Relaxed crystal structures

La21Mn8Sn7C12 (Fm-3m), relaxed in r2SCAN:
{"group": "Fm-3m", "cell": {"a": 16.646}, "sites": [["La", "4a", 0, 0, 0], ["La", "32f", 0.1336, 0.1336, 0.1336], ["La", "48i", 0.5, 0.1678, 0.1678], ["Mn", "32f", 0.308, 0.308, 0.308], ["Sn", "4b", 0.5, 0.5, 0.5], ["Sn", "24e", 0.2092, 0, 0], ["C", "48g", 0.1109, 0.25, 0.25]]}

LaMn6Te8 (Fm-3m), relaxed in r2SCAN:
{"group": "Fm-3m", "cell": {"a": 11.757}, "sites": [["La", "4a", 0, 0, 0], ["Mn", "24d", 0, 0.25, 0.25], ["Te", "8c", 0.25, 0.25, 0.25], ["Te", "24e", 0.2675, 0, 0]]}

TiMn7Co16Si8 (Fm-3m), relaxed in r2SCAN:
{"group": "Fm-3m", "cell": {"a": 11.204}, "sites": [["Ti", "4a", 0, 0, 0], ["Mn", "4b", 0.5, 0.5, 0.5], ["Mn", "24d", 0, 0.25, 0.25], ["Si", "8c", 0.25, 0.25, 0.25], ["Si", "24e", 0.2522, 0, 0], ["Co", "32f", 0.1249, 0.1249, 0.1249], ["Co", "32f", 0.3748, 0.3748, 0.3748]]}

Mn8Co16Si7As (Fm-3m), relaxed in r2SCAN:
{"group": "Fm-3m", "cell": {"a": 11.204}, "sites": [["As", "4a", 0, 0, 0], ["Si", "4b", 0.5, 0.5, 0.5], ["Si", "24d", 0, 0.25, 0.25], ["Mn", "8c", 0.25, 0.25, 0.25], ["Mn", "24e", 0.252, 0, 0], ["Co", "32f", 0.1257, 0.1257, 0.1257], ["Co", "32f", 0.3748, 0.3748, 0.3748]]}

Mn9Co16Si7 (Fm-3m), relaxed in r2SCAN:
{"group": "Fm-3m", "cell": {"a": 11.194}, "sites": [["Mn", "4a", 0, 0, 0], ["Si", "4b", 0.5, 0.5, 0.5], ["Si", "24d", 0, 0.25, 0.25], ["Mn", "8c", 0.25, 0.25, 0.25], ["Mn", "24e", 0.2498, 0, 0], ["Co", "32f", 0.1266, 0.1266, 0.1266], ["Co", "32f", 0.375, 0.375, 0.375]]}
